Relaxed crystal structures

Rb3TiS3Br (P63), relaxed in r2SCAN+rVV10:
{"group": "P6_3", "cell": {"a": 9.764, "c": 5.991}, "sites": [["Rb", "6c", 0.6218, -0.0021, 0.25], ["Ti", "2a", 0, 0, 0.0368], ["S", "6c", 0.2018, 0.0012, 0.2453], ["Br", "2b", "1/3", "2/3", -0.0059]]}

Rb3TiS3Br (P21), no spin, relaxed in r2SCAN+rVV10:
{"group": "P2_1", "cell": {"a": 9.631, "b": 6.121, "c": 9.503, "beta": 117.09}, "sites": [["Rb", "2a", 0.3864, 0.65, 0.0123], ["Rb", "2a", 0.3603, 0.2335, 0.3871], ["Rb", "2a", 0.0481, 0.2435, 0.6337], ["Ti", "2a", 0.0474, -0.0208, 0.0033], ["S", "2a", 0.2537, 0.1526, 0.0114], ["S", "2a", -0.0029, 0.1891, 0.1904], ["S", "2a", 0.8358, 0.1854, 0.8063], ["Br", "2a", 0.6766, 0.3785, 0.3487]]}

RbTiPS5 (C2/m), relaxed in r2SCAN+rVV10:
{"group": "C2/m", "cell": {"a": 17.784, "b": 7.108, "c": 6.56, "beta": 100.37}, "sites": [["Rb", "4i", 0.2345, 0, 0.2253], ["Ti", "4g", 0, 0.2223, 0], ["P", "4i", 0.3669, 0, 0.7835], ["S", "4i", 0.0624, 0, 0.8388], ["S", "4i", 0.2534, 0, 0.7341], ["S", "4i", 0.4161, 0, 0.0964], ["S", "8j", 0.0862, 0.2675, 0.3304]]}

Cs2TiSiS5 (P-1), relaxed in r2SCAN+rVV10:
{"group": "P-1", "cell": {"a": 9.027, "b": 7.174, "c": 9.462, "alpha": 106.3, "beta": 92.45, "gamma": 79.85}, "sites": [["Cs", "2i", 0.1538, 0.6416, 0.4366], ["Cs", "2i", 0.5837, -0.0538, 0.2318], ["Ti", "2i", -0.0037, 0.2748, 0.0018], ["Si", "2i", 0.1703, 0.0495, 0.231], ["S", "2i", 0.934, 0.0828, 0.18], ["S", "2i", 0.2266, 0.1238, 0.4513], ["S", "2i", 0.2445, 0.2325, 0.1164], ["S", "2i", 0.2476, 0.7503, 0.1131], ["S", "2i", 0.1024, 0.4198, 0.8465]]}

Cs2TiSiS6 (P-1), relaxed in r2SCAN+rVV10:
{"group": "P-1", "cell": {"a": 9.247, "b": 7.173, "c": 9.069, "alpha": 103.02, "beta": 85.59, "gamma": 93.76}, "sites": [["Cs", "2i", 0.1869, 0.6459, 0.4491], ["Cs", "2i", 0.5834, 0.8763, 0.2345], ["Ti", "2i", 0.9964, 0.2787, 0.008], ["Si", "2i", 0.1746, 0.0761, 0.2061], ["S", "2i", 0.9453, 0.047, 0.1904], ["S", "2i", 0.2225, 0.1462, 0.4414], ["S", "2i", 0.2387, 0.3045, 0.104], ["S", "2i", 0.2479, 0.8113, 0.0803], ["S", "2i", 0.0911, 0.4521, 0.8301], ["S", "2i", 0.4226, 0.302, 0.442]]}

Cs4Ti2Si2S11 (P1), no spin, relaxed in r2SCAN+rVV10:
{"group": "P1", "cell": {"a": 9.064, "b": 7.125, "c": 9.091, "alpha": 103.11, "beta": 87.86, "gamma": 86.15}, "sites": [["Cs", "1a", 0.154, 0.642, 0.437], ["Cs", "1a", 0.7509, 0.3855, 0.514], ["Cs", "1a", 0.6061, 0.9314, 0.2189], ["Cs", "1a", 0.4371, -0.0083, 0.7769], ["Ti", "1a", 0.0299, 0.285, 0.9824], ["Ti", "1a", 0.0368, 0.7306, 0.9802], ["Si", "1a", 0.1884, 0.0702, 0.2341], ["Si", "1a", 0.8328, 0.9588, 0.7664], ["S", "1a", 0.9609, 0.0737, 0.1683], ["S", "1a", 0.2424, 0.1279, 0.4567], ["S", "1a", 0.2654, 0.2698, 0.1151], ["S", "1a", 0.2674, 0.7911, 0.1032], ["S", "1a", 0.0715, 0.9531, 0.7983], ["S", "1a", 0.7828, 0.8979, 0.5403], ["S", "1a", 0.7627, 0.7441, 0.8745], ["S", "1a", 0.7588, 0.2314, 0.9028], ["S", "1a", 0.9267, 0.5683, 0.146], ["S", "1a", 0.2145, 0.4382, 0.8545], ["S", "1a", 0.0089, 0.4695, 0.7738]]}

Cs4Ti2Si2S11 (P1), no spin, relaxed in r2SCAN+rVV10:
{"group": "P1", "cell": {"a": 9.046, "b": 7.183, "c": 9.418, "alpha": 106.42, "beta": 91.5, "gamma": 84.3}, "sites": [["Cs", "1a", 0.145, 0.655, 0.435], ["Cs", "1a", 0.7945, 0.3571, 0.5554], ["Cs", "1a", 0.5863, 0.9084, 0.2258], ["Cs", "1a", 0.4117, 0.0498, 0.758], ["Ti", "1a", 0.9936, 0.2748, -0.0067], ["Ti", "1a", -0.0034, 0.7218, 0.9886], ["Si", "1a", 0.1666, 0.0654, 0.2113], ["Si", "1a", 0.8244, 0.9362, 0.764], ["S", "1a", 0.9333, 0.0762, 0.1777], ["S", "1a", 0.205, 0.1617, 0.4492], ["S", "1a", 0.2435, 0.2591, 0.108], ["S", "1a", 0.2408, 0.772, 0.1056], ["S", "1a", 0.0922, 0.427, 0.8346], ["S", "1a", 0.058, 0.9245, 0.8151], ["S", "1a", 0.7702, 0.857, 0.543], ["S", "1a", 0.7513, 0.7472, 0.8797], ["S", "1a", 0.7506, 0.2272, 0.8855], ["S", "1a", 0.8972, 0.5692, 0.1473], ["S", "1a", 0.4017, 0.2955, 0.487]]}

TiSi2S4Cl3 (Imma), relaxed in r2SCAN+rVV10:
{"group": "Imma", "cell": {"a": 10.597, "b": 5.573, "c": 16.956}, "sites": [["Ti", "4a", 0, 0, 0], ["Cl", "4e", 0, 0.25, 0.1154], ["Cl", "8i", 0.1594, 0.25, 0.9429], ["Si", "8h", 0, 0.0011, 0.3459], ["S", "8i", 0.1531, 0.25, 0.3457], ["S", "4e", 0, 0.25, 0.7492], ["S", "4e", 0, 0.25, 0.5589]]}

TiSi2S4Br3 (Imma), relaxed in r2SCAN:
{"group": "Imma", "cell": {"a": 11.511, "b": 5.673, "c": 17.964}, "sites": [["Ti", "4a", 0, 0, 0], ["Br", "4e", 0, 0.25, 0.1183], ["Br", "8i", 0.1596, 0.25, 0.9413], ["Si", "8h", 0, 0.0009, 0.3486], ["S", "8i", 0.1399, 0.25, 0.3483], ["S", "4e", 0, 0.25, 0.7406], ["S", "4e", 0, 0.25, 0.5621]]}

TiSi2S4Br3 (Imma), relaxed in r2SCAN+rVV10:
{"group": "Imma", "cell": {"a": 5.676, "b": 11.008, "c": 17.187}, "sites": [["Ti", "4c", 0.25, 0.25, 0.25], ["Si", "8i", 0.2488, 0.25, 0.5983], ["S", "4e", 0, 0.25, 0.8084], ["S", "4e", 0, 0.25, 0.9948], ["S", "8h", 0, 0.1036, 0.5977], ["Br", "4e", 0, 0.25, 0.3736], ["Br", "8h", 0, 0.0835, 0.1888]]}
